Relaxed structures: Si0.15625Ge0.75Sn0.09375/Ge on Ge(001)

Each layer is strained to the substrate's lattice, and an alloy is one quasirandom cell.

A superlattice of the two layers (Ge82Si9Sn5), relaxed in r2SCAN:
96
Lattice="7.9903 0 0 0 7.9903 0 0 0 34.1497" pbc="T T T"
Ge 4.026 3.977 0.73
Si 7.965 4.004 0.686
Ge 7.932 7.979 0.652
Ge 4.06 0.02 0.75
Ge 1.953 0.061 2.004
Ge 1.95 3.933 2.036
Si 6.051 7.979 2.149
Ge 6.047 4.019 2.161
Ge 1.87 1.976 3.464
Si 6.109 1.964 3.451
Sn 1.984 6.014 3.572
Si 6.035 6.04 3.551
Sn 4.017 1.91 4.881
Ge 7.948 1.985 4.987
Ge 4.135 6.099 4.989
Ge 7.877 6 5.08
Ge 7.94 0.014 6.478
Ge 7.952 3.976 6.458
Sn 4.006 4.06 6.519
Ge 4.048 7.942 6.552
Si 6.015 -0.001 7.921
Ge 1.977 7.973 7.893
Ge 1.884 4.005 7.97
Ge 6.085 3.985 8
Ge 6.017 1.947 9.32
Ge 6.029 6.032 9.333
Ge 1.97 1.974 9.35
Ge 1.956 6.011 9.368
Ge 4.023 1.984 10.718
Ge 4.008 6.003 10.738
Ge 7.959 1.985 10.785
Ge 7.972 5.998 10.797
Ge 4.025 3.979 12.134
Si 7.958 3.995 12.12
Ge 4.046 0.014 12.178
Ge 7.942 7.982 12.207
Ge 1.954 3.935 13.447
Ge 1.996 0.063 13.515
Ge 6.036 4.012 13.584
Si 6 7.977 13.628
Ge 1.91 2.016 14.924
Si 6.075 1.98 14.906
Sn 2.006 5.976 15.029
Si 5.997 6.012 15
Sn 4.023 2.007 16.407
Ge 7.951 1.996 16.39
Ge 4.129 5.984 16.5
Ge 7.867 5.995 16.484
Ge 7.96 0.019 17.864
Ge 7.951 3.977 17.86
Ge 4.024 7.926 17.948
Ge 4.035 4.062 17.964
Ge 6.013 0.01 19.349
Ge 1.974 4.017 19.281
Ge 1.977 7.97 19.287
Ge 6.018 3.986 19.363
Ge 1.996 2 20.688
Ge 1.968 5.991 20.729
Ge 5.997 1.995 20.765
Ge 6.023 5.996 20.752
Ge 0.019 1.998 22.145
Ge 3.979 1.998 22.138
Ge 3.99 5.993 22.124
Ge 0.005 5.993 22.179
Ge 3.989 3.998 23.55
Ge 3.988 7.988 23.548
Ge 0.008 0.008 23.569
Ge 0.007 3.987 23.573
Ge 2.002 0.001 24.975
Ge 5.989 0.004 24.967
Ge 2.004 3.995 24.979
Ge 5.988 3.992 24.971
Ge 2.002 1.995 26.388
Ge 5.99 1.996 26.39
Ge 2 5.996 26.384
Ge 5.992 5.995 26.385
Ge 0.004 1.998 27.803
Ge 3.992 1.993 27.803
Ge 0.006 5.994 27.797
Ge 3.99 5.999 27.799
Ge 3.99 0 29.224
Ge 0.011 4 29.217
Ge 3.986 3.996 29.201
Ge 0.007 7.987 29.217
Ge 2.009 3.994 30.643
Ge 5.984 4.003 30.596
Ge 5.996 7.984 30.621
Ge 1.996 0.004 30.65
Ge 5.995 2.01 31.998
Ge 5.982 5.981 32.029
Ge 1.999 2.002 32.075
Ge 2.01 5.991 32.062
Ge 4.038 1.995 33.447
Ge 7.952 2.034 33.45
Ge 7.976 5.954 33.436
Ge 4.012 5.997 33.486
